Relaxed structures: I4/mmm KrF2(112) on P3221 SiO2(01-11)

4 cells of KrF2(112) on 3 of SiO2(01-11), with [3-1-1] along [1-213]; the film is strained by +4.9% and −2.5% in the plane and +1.0% along its normal. The learned potential PET-MAD placed the film on the substrate, for up to three pairs of terminations. DFT then relaxed up to 6 Å on each side of the interface, with the rest of the substrate held and the rest of the film rigid, and the same atoms of each slab alone.

The interface (72 F, 36 Kr, 108 O and 54 Si atoms), relaxed in r2SCAN+rVV10:
270
Lattice="-2.437 6.8404 0 -12.185 -6.8404 0 0 0 56" pbc="T T F"
O -13.514 -1.362 7.516
O -8.64 -1.362 7.516
O -3.766 -1.362 7.516
O -10.377 -3.368 8.315
O -7.94 3.472 8.315
O -3.065 3.472 8.315
Si -9.454 -2.025 8.63
Si -4.58 -2.025 8.63
Si -2.143 4.815 8.63
O -12.298 -5.225 8.78
O -9.861 1.616 8.78
O -4.987 1.616 8.78
Si -10.875 -4.575 9.201
Si -8.438 2.265 9.201
Si -3.564 2.265 9.201
O -12.319 0.99 9.329
O -7.445 0.99 9.329
O -2.571 0.99 9.329
O -10.539 -0.976 9.419
O -5.665 -0.976 9.419
O -3.228 5.864 9.419
Si -10.815 0.562 9.486
Si -5.941 0.562 9.486
Si -1.067 0.562 9.486
O -13.479 -2.534 9.988
O -8.605 -2.534 9.988
O -6.168 4.306 9.988
O -11.085 -4.132 10.761
O -8.648 2.708 10.761
O -3.774 2.708 10.761
O -10.47 0.84 11.432
O -5.596 0.84 11.432
O -0.722 0.84 11.432
Si -13.465 -2.137 11.52
Si -8.591 -2.137 11.52
Si -6.154 4.703 11.52
O -12.473 -0.868 11.803
O -7.599 -0.867 11.803
O -2.725 -0.868 11.803
Si -12.012 -4.604 11.954
Si -9.575 2.236 11.954
Si -4.701 2.236 11.954
O -10.006 -1.704 12.155
O -5.132 -1.704 12.155
O -2.695 5.136 12.155
O -13.042 -3.454 12.383
O -8.168 -3.454 12.383
Si -11.025 -0.511 12.374
Si -6.151 -0.511 12.374
Si -1.277 -0.511 12.374
O -5.731 3.386 12.383
O -11.078 -4.918 13.209
O -8.641 1.922 13.209
O -3.767 1.922 13.209
O -11.078 -0.194 13.95
O -6.204 -0.194 13.95
O -1.33 -0.194 13.95
Si -11.053 -4.657 14.805
Si -8.616 2.183 14.805
Si -3.742 2.183 14.805
O -12.947 -1.725 14.953
O -8.073 -1.725 14.953
O -3.199 -1.725 14.953
O -10.093 -3.396 15.125
O -7.656 3.445 15.125
O -2.782 3.444 15.125
Si -12.012 -0.438 15.24
Si -7.138 -0.438 15.24
Si -2.264 -0.438 15.24
O -12.53 -4.321 15.355
O -10.093 2.519 15.355
O -5.219 2.519 15.355
O -12.947 0.849 15.527
O -8.073 0.849 15.527
O -3.199 0.849 15.527
Si -13.49 -3.06 15.676
Si -8.616 -3.06 15.676
Si -6.179 3.78 15.676
O -11.078 -0.683 16.531
O -6.204 -0.683 16.531
O -1.33 -0.683 16.531
O -13.515 -2.799 17.271
O -8.641 -2.799 17.271
O -6.204 4.042 17.271
Si -11.053 -0.421 18.126
Si -6.179 -0.421 18.126
Si -1.305 -0.421 18.126
O -10.51 -4.33 18.274
O -8.073 2.51 18.274
O -3.199 2.51 18.274
O -10.093 0.84 18.447
O -5.219 0.84 18.447
O -0.345 0.84 18.447
Si -9.575 -3.043 18.562
Si -7.138 3.797 18.562
Si -2.264 3.797 18.562
O -12.53 -0.085 18.677
O -7.656 -0.085 18.677
O -2.782 -0.085 18.677
O -10.51 -1.756 18.849
O -5.636 -1.756 18.849
O -3.199 5.085 18.849
Si -11.053 -5.665 18.997
Si -8.616 1.176 18.997
Si -3.742 1.176 18.997
O -8.641 -3.287 19.852
O -6.204 3.553 19.852
O -1.33 3.553 19.852
O -11.078 -5.403 20.593
O -8.641 1.437 20.593
O -3.767 1.437 20.593
Si -13.492 -3.018 21.458
Si -8.605 -3.017 21.459
O -10.504 -0.09 21.548
O -0.784 -0.096 21.524
Si -6.178 3.812 21.462
O -5.623 -0.099 21.563
O -12.517 -1.762 21.737
O -5.218 5.074 21.746
O -7.641 -1.758 21.756
Si -12.036 -5.664 21.871
Si -9.571 1.188 21.897
Si -4.692 1.183 21.9
O -10.087 -2.677 21.984
O -5.222 -2.69 21.995
O -2.787 4.166 21.977
O -12.95 -4.362 22.16
O -8.064 -4.357 22.167
O -5.638 2.47 22.162
Si -11.047 -1.413 22.303
Si -6.168 -1.415 22.329
Si -3.749 5.429 22.317
O -11.095 -5.948 23.138
O -8.661 0.921 23.192
O -3.753 0.93 23.172
O -11.065 -1.105 23.882
O -6.188 -1.101 23.902
O -3.756 5.738 23.882
Si -11.01 -5.564 24.711
O -12.998 -2.584 24.786
Si -3.691 1.206 24.781
Si -8.55 1.262 24.782
O -10 -4.313 24.868
O -8.022 -2.602 24.95
O -7.578 2.531 24.976
O -2.739 2.495 25.002
O -5.547 4.175 24.952
Si -12.025 -1.344 25.167
O -12.457 -5.158 25.266
Si -7.048 -1.336 25.263
O -5.184 1.552 25.29
Si -4.57 5.45 25.279
O -10.009 1.635 25.369
O -3.123 -0.111 25.495
O -12.876 -0.011 25.494
Si -1.289 2.908 25.537
Si -8.594 -3.967 25.573
O -7.957 -0.026 25.552
Si -6.123 2.833 25.611
O -11.067 -1.705 26.435
O -6.06 -1.75 26.474
O -3.58 5.164 26.487
F -8.848 -3.802 27.115
F -1.249 3.184 27.086
F -6.273 2.985 27.17
F -3.759 1.632 27.571
Kr -5.443 -0.749 28.047
Kr -11.533 -0.919 28.174
Kr -3.189 2.604 29.099
F -6.573 -2.695 29.316
F -4.79 0.094 29.638
Kr -10.14 2.255 29.708
F -12.434 -5.238 29.807
F -7.228 1.357 29.754
F -5.051 4.942 29.791
F -9.517 -2.189 29.942
F -11.846 -0.169 29.936
F -2.553 3.579 30.585
Kr -6.477 2.528 31.048
Kr -11.502 -4.264 31.13
Kr -1.801 -0.784 31.091
Kr -8.779 -0.984 31.211
F -5.961 -1.968 32.146
F -13.33 -1.931 32.172
F -3.643 1.518 32.155
F -5.707 3.678 32.349
F -10.551 -3.242 32.429
F -0.947 0.315 32.396
F -10.886 1.29 32.351
F -8.043 0.228 32.472
Kr -5.239 -0.781 33.441
Kr -2.866 2.675 33.45
Kr -7.697 -4.27 33.542
Kr -12.591 -0.767 33.458
F -11.799 -5.115 34.211
F -9.361 -1.694 34.211
F -6.925 1.726 34.211
F -4.487 5.146 34.211
F -6.968 -3.007 34.754
F -11.842 0.413 34.754
F -4.531 0.413 34.754
F -2.094 3.833 34.754
Kr -11.125 -3.949 35.558
Kr -8.688 -0.529 35.558
Kr -1.377 -0.529 35.558
Kr -6.251 2.891 35.558
F -12.856 -1.469 36.367
F -5.545 -1.469 36.367
F -10.419 1.951 36.367
F -3.108 1.951 36.367
F -10.463 -2.782 36.91
F -8.026 0.638 36.91
F -0.715 0.638 36.91
F -5.589 4.058 36.91
Kr -7.309 -3.724 37.714
Kr -12.183 -0.304 37.714
Kr -4.872 -0.304 37.714
Kr -2.435 3.116 37.714
F -11.477 -4.664 38.523
F -9.04 -1.244 38.523
F -6.603 2.176 38.523
F -4.166 5.597 38.523
F -6.647 -2.557 39.066
F -11.521 0.864 39.066
F -4.21 0.864 39.066
F -1.773 4.284 39.066
Kr -10.804 -3.498 39.87
Kr -8.367 -0.078 39.87
Kr -1.056 -0.078 39.87
Kr -5.93 3.342 39.87
F -12.535 -1.018 40.679
F -5.224 -1.018 40.679
F -10.098 2.402 40.679
F -2.787 2.402 40.679
F -10.142 -2.331 41.221
F -7.705 1.089 41.221
F -0.394 1.089 41.221
F -5.268 4.509 41.221
Kr -7.014 -3.336 42.091
Kr -11.888 0.084 42.091
Kr -4.577 0.084 42.091
Kr -2.14 3.505 42.091
F -11.366 -4.223 43.089
F -8.929 -0.803 43.089
F -1.618 -0.803 43.089
F -6.492 2.617 43.089
F -13.665 -2.228 43.498
F -6.354 -2.228 43.498
F -11.228 1.193 43.498
F -3.917 1.193 43.498
Kr -10.581 -3.143 44.443
Kr -8.144 0.277 44.443
Kr -0.833 0.277 44.443
Kr -5.707 3.698 44.443
F -7.614 -4.152 45.433
F -12.488 -0.731 45.433
F -5.177 -0.732 45.433
F -2.74 2.689 45.433
F -12.243 -5.486 45.828
F -9.806 -2.066 45.828
F -7.369 1.355 45.828
F -4.932 4.775 45.828
Kr -6.845 -3.024 46.769
Kr -11.719 0.396 46.769
Kr -4.408 0.396 46.769
Kr -1.971 3.816 46.769
F -13.4 -1.901 48.091
F -6.089 -1.901 48.091
F -10.963 1.52 48.091
F -3.652 1.52 48.091

The strained slab of I4/mmm KrF2(112) alone (72 F and 36 Kr atoms), relaxed in r2SCAN+rVV10:
108
Lattice="-2.437 6.8404 0 -12.185 -6.8404 0 0 0 34.56" pbc="T T F"
F -13.457 -2.142 7.095
F -6.149 -2.131 7.082
F -10.925 1.205 7.089
F -3.636 1.223 7.101
Kr -12.652 -1.03 8.391
Kr -5.341 -1.025 8.382
Kr -10.172 2.349 8.388
Kr -2.875 2.365 8.399
F -12.142 -5.463 9.338
F -9.694 -2.053 9.335
F -7.266 1.378 9.329
F -4.84 4.785 9.331
F -6.97 -3.339 9.706
F -11.848 0.095 9.711
F -4.532 0.091 9.705
F -2.106 3.513 9.718
Kr -4.045 5.905 10.646
Kr -11.35 -4.344 10.657
Kr -8.901 -0.93 10.651
Kr -6.473 2.494 10.651
F -13.208 -1.87 11.599
F -5.892 -1.878 11.605
F -10.762 1.543 11.593
F -3.462 1.545 11.598
F -0.798 0.195 11.944
F -10.548 -3.215 11.961
F -8.099 0.203 11.951
F -5.667 3.621 11.952
Kr -7.633 -4.161 12.95
Kr -12.511 -0.738 12.953
Kr -5.196 -0.744 12.957
Kr -2.761 2.679 12.951
F -11.777 -5.133 13.776
F -9.34 -1.713 13.776
F -6.903 1.707 13.776
F -4.466 5.127 13.776
F -6.946 -3.026 14.318
F -11.82 0.394 14.318
F -4.509 0.394 14.318
F -2.072 3.814 14.318
Kr -11.104 -3.968 15.122
Kr -8.667 -0.548 15.122
Kr -1.356 -0.548 15.122
Kr -6.23 2.872 15.122
F -12.835 -1.488 15.932
F -5.524 -1.488 15.932
F -10.398 1.932 15.932
F -3.087 1.932 15.932
F -10.441 -2.801 16.474
F -8.004 0.619 16.474
F -0.693 0.619 16.474
F -5.567 4.04 16.474
Kr -7.287 -3.743 17.278
Kr -12.162 -0.323 17.278
Kr -4.851 -0.322 17.278
Kr -2.414 3.098 17.278
F -11.456 -4.683 18.088
F -9.019 -1.262 18.088
F -6.582 2.158 18.088
F -4.145 5.578 18.088
F -6.625 -2.575 18.63
F -11.499 0.845 18.63
F -4.188 0.845 18.63
F -1.751 4.265 18.63
Kr -10.782 -3.517 19.434
Kr -8.345 -0.097 19.434
Kr -1.034 -0.097 19.434
Kr -5.908 3.323 19.434
F -12.514 -1.037 20.244
F -5.202 -1.037 20.244
F -10.076 2.383 20.244
F -2.765 2.383 20.244
F -12.557 -5.77 20.786
F -10.12 -2.35 20.786
F -7.683 1.07 20.786
F -5.246 4.49 20.786
Kr -6.993 -3.355 21.656
Kr -11.867 0.066 21.656
Kr -4.556 0.066 21.656
Kr -2.119 3.486 21.656
F -11.345 -4.242 22.654
F -8.908 -0.822 22.654
F -1.597 -0.822 22.654
F -6.471 2.599 22.654
F -13.643 -2.246 23.063
F -6.332 -2.246 23.063
F -11.206 1.174 23.063
F -3.895 1.174 23.063
Kr -10.559 -3.162 24.008
Kr -8.122 0.259 24.008
Kr -0.811 0.258 24.008
Kr -5.685 3.679 24.008
F -7.592 -4.17 24.998
F -12.466 -0.75 24.998
F -5.155 -0.75 24.998
F -2.718 2.67 24.998
F -12.221 -5.505 25.393
F -9.784 -2.084 25.393
F -7.347 1.336 25.393
F -4.91 4.756 25.393
Kr -6.823 -3.043 26.334
Kr -11.697 0.377 26.334
Kr -4.386 0.377 26.334
Kr -1.949 3.797 26.334
F -13.378 -1.919 27.656
F -6.067 -1.919 27.656
F -10.941 1.501 27.656
F -3.63 1.501 27.656
